Relaxed surfaces of Tl2Ir2O7 (Imma)

Miller indices refer to the conventional cell with roughly a = 7.2 Å, b = 10.2 Å, c = 7.5 Å. A slab's termination, or an adsorbate's site, needn't be the most stable one. Unless it was free, the lattice is the bulk crystal's, which may come from another functional.

A (011) slab (8 Ir, 28 O and 8 Tl atoms, net moment 3.9 μB), relaxed in r2SCAN with the first 19 atoms held:
44
Lattice="7.2149 0 0 3.6075 6.2682 0 0 0 26.3638" pbc="T T F"
Ir 1.804 0.704 11.25
Ir 5.411 0.704 11.25
Ir 3.607 3.838 11.25
Tl 7.215 3.838 11.25
O 5.12 5.064 11.577
O 9.31 5.064 11.577
O 3.607 0.268 11.849
O 1.512 0.978 13.167
O 5.703 0.978 13.167
O 3.607 3.616 13.197
O 7.215 3.448 13.426
Tl 3.607 1.664 14.234
Ir 7.215 1.664 14.234
Tl 5.411 4.798 14.234
Tl 9.019 4.798 14.234
O 3.607 6.147 15.042
O 1.512 2.35 15.3
O 5.703 2.35 15.3
O 7.215 5.98 15.271
O 5.802 5.226 7.219
O 8.628 5.226 7.219
O 3.607 1.358 7.351
Ir 7.215 5.932 8.186
Tl 3.607 6.199 8.176
Tl 1.888 2.896 8.274
Tl 5.327 2.896 8.274
O 7.215 4.203 9.117
O 3.607 4.135 9.322
O 2.179 0.42 9.382
O 5.036 0.42 9.382
O 7.215 1.189 10.738
O 2.092 2.618 10.959
O 5.123 2.618 10.959
O 3.607 2.864 16.565
O 5.736 4.394 16.972
O 8.694 4.394 16.972
Ir 1.767 2.468 17.161
Ir 5.448 2.468 17.161
Ir 7.215 5.622 17.362
Tl 3.607 5.705 17.449
O 2.156 0.669 17.607
O 5.059 0.669 17.607
O 7.215 2.116 17.797
O 7.215 5.23 19.088

A (011) slab (8 Ir, 28 O and 8 Tl atoms, net moment 5.2 μB), relaxed in r2SCAN with the first 18 atoms held:
44
Lattice="7.2149 0 0 3.6075 6.2682 0 0 0 25.0163" pbc="T T F"
Tl 1.804 2.879 10.782
Tl 5.411 2.879 10.782
Tl 3.607 6.013 10.782
Ir 7.215 6.013 10.782
O 7.215 4.228 11.59
O 2.095 0.431 11.849
O 5.12 0.431 11.849
O 3.607 4.061 11.82
O 7.215 1.141 13.167
O 2.095 2.613 13.439
O 5.12 2.613 13.439
Ir 1.804 0.704 13.766
Ir 5.411 0.704 13.766
Ir 3.607 3.838 13.766
Tl 7.215 3.838 13.766
O 5.12 5.064 14.093
O 9.31 5.064 14.093
O 3.607 0.268 14.365
O 1.389 0.721 7.317
O 5.826 0.721 7.317
O 7.215 5.523 7.262
Tl 3.607 2.016 7.534
Ir 7.215 1.979 7.804
Ir 5.442 5.214 7.874
Ir 8.988 5.214 7.874
O 5.771 3.261 8.148
O 8.659 3.261 8.148
O 3.607 4.857 8.445
O 7.215 1.682 9.688
O 5.692 5.27 9.785
O 8.738 5.27 9.785
O 3.607 1.492 9.91
O 1.476 1.005 15.647
O 5.739 1.005 15.647
O 3.607 3.587 15.741
O 7.215 3.514 15.892
Tl 3.607 1.614 16.763
Ir 7.215 1.755 16.784
Tl 5.39 4.842 16.807
Tl 9.04 4.842 16.807
O 7.215 5.909 17.537
O 3.607 6.209 17.564
O 1.461 2.471 17.734
O 5.754 2.471 17.734

A (101) slab (8 Ir, 28 O and 8 Tl atoms, net moment 2 μB), relaxed in r2SCAN with the first 15 atoms held:
44
Lattice="7.2322 0 0 0.1361 7.2309 0 0 0 24.5101" pbc="T T F"
Tl 0.085 0.084 10.971
Ir 3.701 0.084 10.971
Tl 0.153 3.699 10.971
Tl 3.769 3.699 10.971
O 2.559 6.06 11.743
O 3.319 1.6 12.15
O 5.346 6.904 12.15
O 0.423 1.769 12.36
O 5.461 4.005 12.36
O 2.13 3.747 12.79
O 0.238 5.674 12.79
Ir 1.97 1.933 13.551
Tl 5.586 1.933 13.551
Ir 2.038 5.549 13.551
Ir 5.654 5.549 13.551
O 1.313 1.279 6.911
O 4.988 4.904 6.911
Tl 2.074 5.584 7.472
O 5.631 0.042 7.789
O 3.696 2.014 7.789
Ir 1.876 1.811 8.477
Ir 5.414 1.764 8.487
Ir 5.53 5.458 8.477
O 0.037 1.703 9.237
O 1.993 3.478 9.22
O 5.387 3.62 9.237
O 7.199 5.543 9.22
O 2.172 0.519 9.78
O 4.244 5.777 9.78
O 5.014 1.372 10.307
O 1.789 0.122 14.255
O 3.84 5.402 14.255
O 3.497 2.155 14.716
O 5.905 7.071 14.716
O 0.576 2.293 14.863
O 5.987 4.148 14.863
O 1.44 4.961 15.305
Tl 3.741 0.123 16.081
Ir 0.214 3.759 16.216
Tl 0.267 0.205 16.316
Tl 3.894 3.878 16.316
O 6.177 2.513 16.794
O 1.553 3.074 17.17
O 6.787 5.11 17.17

A (031) slab (16 Ir, 56 O and 16 Tl atoms, net moment 10.5 μB), relaxed in r2SCAN with the first 32 atoms held:
88
Lattice="7.2149 0 0 3.6075 12.1793 0 0 0 27.3869" pbc="T T F"
O 5.703 7.647 11.589
O 8.727 7.647 11.589
Ir 3.607 4.214 11.859
Tl 7.215 4.214 11.859
Tl 5.411 10.303 11.859
Tl 9.019 10.303 11.859
O 1.512 0.781 12.128
O 5.703 0.781 12.128
O 2.095 5.122 12.744
O 5.12 5.122 12.744
O 3.607 7.62 13.086
O 3.607 11.084 13.224
O 7.215 10.826 13.342
Tl 3.607 0.856 13.394
Ir 7.215 0.856 13.394
O 3.607 3.066 13.446
Ir 5.411 6.946 13.394
Ir 9.019 6.946 13.394
O 7.215 2.808 13.564
O 7.215 6.272 13.702
O 5.703 8.77 14.045
O 8.727 8.77 14.045
O 1.512 0.932 14.66
O 5.703 0.932 14.66
Tl 1.804 3.588 14.93
Tl 5.411 3.588 14.93
Tl 3.607 9.678 14.93
Ir 7.215 9.678 14.93
O 2.095 6.245 15.199
O 5.12 6.245 15.199
O 5.703 10.586 15.815
O 8.727 10.586 15.815
O 3.607 11.012 7.247
Tl 7.215 9.833 8.042
O 2.17 1.987 8.611
O 5.044 1.987 8.611
Tl 1.799 4.765 8.697
Tl 5.416 4.765 8.697
Ir 3.607 11.195 8.934
O 5.799 7.703 9.039
O 8.631 7.703 9.039
O 5.138 11.771 9.792
O 9.292 11.771 9.792
O 7.215 5.663 10.189
Ir 1.836 1.535 10.294
Ir 5.379 1.535 10.294
O 7.215 2.214 10.298
O 3.607 5.359 10.282
Tl 3.607 7.591 10.303
Ir 7.215 7.605 10.3
O 3.607 9.898 10.405
O 7.215 9.558 10.524
O 3.607 0.824 10.701
O 2.094 3.304 11.022
O 5.121 3.304 11.022
O 3.607 0.895 16.331
O 3.607 4.362 16.378
Tl 7.215 6.359 16.353
Ir 1.788 0.244 16.469
Ir 5.427 0.244 16.469
Ir 3.607 6.32 16.459
O 7.215 8.518 16.527
O 7.215 4.177 16.578
O 3.607 8.267 16.612
O 3.607 11.72 16.581
O 1.477 2.07 17.083
O 5.738 2.07 17.083
O 2.121 6.456 17.752
O 5.094 6.456 17.752
Tl 5.441 9.229 18.021
Tl 8.989 9.229 18.021
Tl 3.607 2.754 18.143
Ir 7.215 2.874 18.063
O 5.711 11.789 18.3
O 8.719 11.789 18.3
O 7.215 6.159 18.863
O 1.476 3.758 19.055
O 5.739 3.758 19.055
Ir 1.802 5.544 19.33
Ir 5.412 5.544 19.33
O 7.215 1.635 19.391
O 3.607 4.809 19.465
Ir 7.215 11.984 19.452
O 7.215 10.163 19.667
Tl 3.607 11.585 20.141
O 3.607 0.932 20.743
O 5.382 6.319 20.865
O 9.048 6.319 20.865

A (121) slab (12 Ir, 42 O and 12 Tl atoms, net moment 5.3 μB), relaxed in r2SCAN with the first 24 atoms held:
66
Lattice="7.2322 0 0 -0.1705 10.3222 0 0 0 25.3912" pbc="T T F"
O 1.628 3.814 10.815
O 2.129 1.218 10.961
O 5.46 1.643 11.226
Ir 0.119 4.985 11.245
Tl 3.735 4.985 11.245
Tl 0.034 10.146 11.245
Tl 3.65 10.146 11.245
O 2.01 8.327 11.263
O 5.341 8.752 11.528
O 5.842 6.157 11.675
O 1.397 5.737 12.511
O 6.969 3.782 12.742
O 4.073 3.569 12.908
O 3.718 6.777 12.914
Tl 2.004 2.375 13.052
Ir 5.62 2.375 13.052
Ir 1.918 7.537 13.052
Ir 5.534 7.537 13.052
O 7.166 1.182 13.197
O 0.119 8.296 13.19
O 4.271 0.968 13.363
O 2.44 9.336 13.593
O 5.227 8.916 14.43
O 5.727 6.321 14.576
O 3.867 9.979 6.075
Tl 7.198 0.155 7.29
Tl 3.511 4.94 7.489
O 5.655 2.907 7.64
Tl 7.04 5.09 7.617
O 1.757 7.041 7.615
Ir 3.473 10.261 7.703
O 1.585 3.656 8.005
O 2.231 1.076 8.069
O 4.912 0.579 9.021
O 3.294 8.921 9.039
O 0.358 8.84 9.207
O 0.102 1.646 9.364
Ir 5.524 2.446 9.392
Ir 1.905 2.48 9.443
Ir 1.839 7.588 9.362
O 3.726 3.198 9.592
O 3.406 6.407 9.608
Tl 5.587 7.494 9.564
O 0.52 6.23 9.786
O 6.009 4.203 10.045
Tl 0.19 4.938 14.805
O 1.887 6.585 14.783
O 5.749 3.198 14.92
Tl 3.824 4.94 14.949
Tl 0.058 10.079 14.923
Ir 3.697 10.052 14.886
O 1.847 3.46 15.111
O 2.381 0.972 15.24
O 5.295 0.575 15.895
O 3.223 8.831 16.25
O 0.268 1.575 16.369
Ir 1.863 7.347 16.51
Ir 5.666 2.256 16.647
O 3.844 2.991 16.619
O 0.616 8.719 16.597
Ir 2.093 2.278 16.684
O 0.526 6.087 16.848
O 3.335 6.26 16.846
Tl 5.562 7.557 16.831
O 5.941 2.656 18.3
O 1.814 2.264 18.356

A (010) slab (12 Ir, 42 O and 12 Tl atoms, net moment 7.8 μB), relaxed in r2SCAN with the first 28 atoms held:
66
Lattice="7.2149 0 0 0 7.3839 0 0 0 29.5968" pbc="T T F"
O 2.095 0.458 12.266
O 5.12 0.458 12.266
O 1.512 3.234 12.266
O 5.703 3.234 12.266
O 0 5.396 12.482
O 3.607 5.68 12.482
Tl 0 0 13.448
Ir 3.607 0 13.448
Ir 0 3.692 13.448
Tl 3.607 3.692 13.448
O 3.607 1.704 14.415
O 0 1.988 14.415
O 1.512 4.15 14.631
O 5.703 4.15 14.631
O 2.095 6.926 14.631
O 5.12 6.926 14.631
Tl 1.804 1.846 15.981
Tl 5.411 1.846 15.981
O 3.607 4.797 15.981
Ir 1.804 5.538 15.981
Ir 5.411 5.538 15.981
O 0 6.279 15.981
O 1.512 4.15 17.331
O 5.703 4.15 17.331
O 2.095 6.926 17.331
O 5.12 6.926 17.331
O 3.607 1.704 17.548
O 0 1.988 17.548
O 3.607 0.533 6.952
Tl 0 6.706 7.118
O 1.33 4.395 7.265
O 5.885 4.395 7.265
O 0 1.979 7.891
Tl 3.607 3.626 8.155
Ir 0 3.682 8.325
Ir 3.607 0.119 8.604
O 0 5.371 9.385
O 3.607 5.735 9.404
O 2.084 0.343 9.639
O 5.131 0.343 9.639
O 1.509 3.25 9.598
O 5.706 3.25 9.598
Ir 1.782 1.853 10.915
Ir 5.433 1.853 10.915
O 3.607 2.469 10.873
Tl 1.772 5.48 10.861
Tl 5.443 5.48 10.861
O 0 1.194 11.036
Tl 3.607 3.782 18.413
Tl 0 7.297 18.415
Ir 0 3.726 18.52
Ir 3.607 7.351 18.518
O 0 5.451 19.506
O 3.607 5.629 19.505
O 2.136 0.349 19.767
O 5.079 0.349 19.767
O 1.471 3.347 19.77
O 5.744 3.347 19.77
O 0 1.074 20.626
O 3.607 2.621 20.625
Ir 1.804 1.848 20.804
Ir 5.411 1.848 20.804
Tl 1.803 5.54 21.305
Tl 5.411 5.54 21.305
O 1.804 1.848 22.529
O 5.411 1.848 22.529
